Relaxed crystal structures

TiNbS6 (Pm), relaxed in r2SCAN+D4:
{"group": "Pm", "cell": {"a": 5.001, "b": 6.779, "c": 9.037, "beta": 97.37}, "sites": [["Nb", "2c", 0.2155, 0.2253, 0.348], ["Ti", "1a", 0.7875, 0, 0.6567], ["Ti", "1b", 0.7838, 0.5, 0.645], ["S", "1a", 0.2657, 0, 0.562], ["S", "1a", 0.3659, 0, 0.1534], ["S", "1a", 0.9647, 0, 0.1598], ["S", "1b", 0.2606, 0.5, 0.5417], ["S", "1b", 0.3787, 0.5, 0.1822], ["S", "1b", 0.9766, 0.5, 0.1815], ["S", "2c", 0.7387, 0.2412, 0.4482], ["S", "2c", 0.6232, 0.2541, 0.8181], ["S", "2c", 0.0298, 0.2548, 0.8141]]}

ZrNbS6 (Pm), relaxed in r2SCAN+D4:
{"group": "Pm", "cell": {"a": 5.077, "b": 7.009, "c": 9.141, "beta": 97.28}, "sites": [["Nb", "2c", 0.2155, 0.2236, 0.345], ["Zr", "1a", 0.787, 0, 0.6563], ["Zr", "1b", 0.7826, 0.5, 0.6416], ["S", "1a", 0.2642, 0, 0.5562], ["S", "1a", 0.3667, 0, 0.1557], ["S", "1a", 0.972, 0, 0.1598], ["S", "1b", 0.2585, 0.5, 0.534], ["S", "1b", 0.3764, 0.5, 0.1843], ["S", "1b", 0.9814, 0.5, 0.1841], ["S", "2c", 0.7364, 0.2394, 0.4374], ["S", "2c", 0.6249, 0.2554, 0.8268], ["S", "2c", 0.0322, 0.2561, 0.8222]]}

TiNbS6 (Cm), relaxed in r2SCAN+D4:
{"group": "Cm", "cell": {"a": 10.002, "b": 6.772, "c": 9.053, "beta": 97.43}, "sites": [["Nb", "4b", 0.1078, 0.227, 0.348], ["Ti", "2a", 0.396, 0, 0.6505], ["Ti", "2a", 0.8904, 0, 0.6508], ["S", "2a", 0.1329, 0, 0.5597], ["S", "2a", 0.1852, 0, 0.1558], ["S", "2a", 0.9838, 0, 0.1584], ["S", "2a", 0.6309, 0, 0.5443], ["S", "2a", 0.688, 0, 0.1811], ["S", "2a", 0.4874, 0, 0.1827], ["S", "4b", 0.3695, 0.2501, 0.4483], ["S", "4b", 0.3121, 0.2495, 0.8179], ["S", "4b", 0.0154, 0.2498, 0.8141]]}

HfNbS6 (Pm), relaxed in r2SCAN+D4:
{"group": "Pm", "cell": {"a": 5.057, "b": 6.979, "c": 9.126, "beta": 97.34}, "sites": [["Nb", "2c", 0.2155, 0.2236, 0.345], ["Hf", "1a", 0.7875, 0, 0.6556], ["Hf", "1b", 0.7832, 0.5, 0.6414], ["S", "1a", 0.2647, 0, 0.5569], ["S", "1a", 0.3671, 0, 0.1551], ["S", "1a", 0.9709, 0, 0.1588], ["S", "1b", 0.2591, 0.5, 0.5349], ["S", "1b", 0.3767, 0.5, 0.1838], ["S", "1b", 0.9802, 0.5, 0.1835], ["S", "2c", 0.7371, 0.2397, 0.4394], ["S", "2c", 0.623, 0.2551, 0.8241], ["S", "2c", 0.034, 0.2558, 0.82]]}
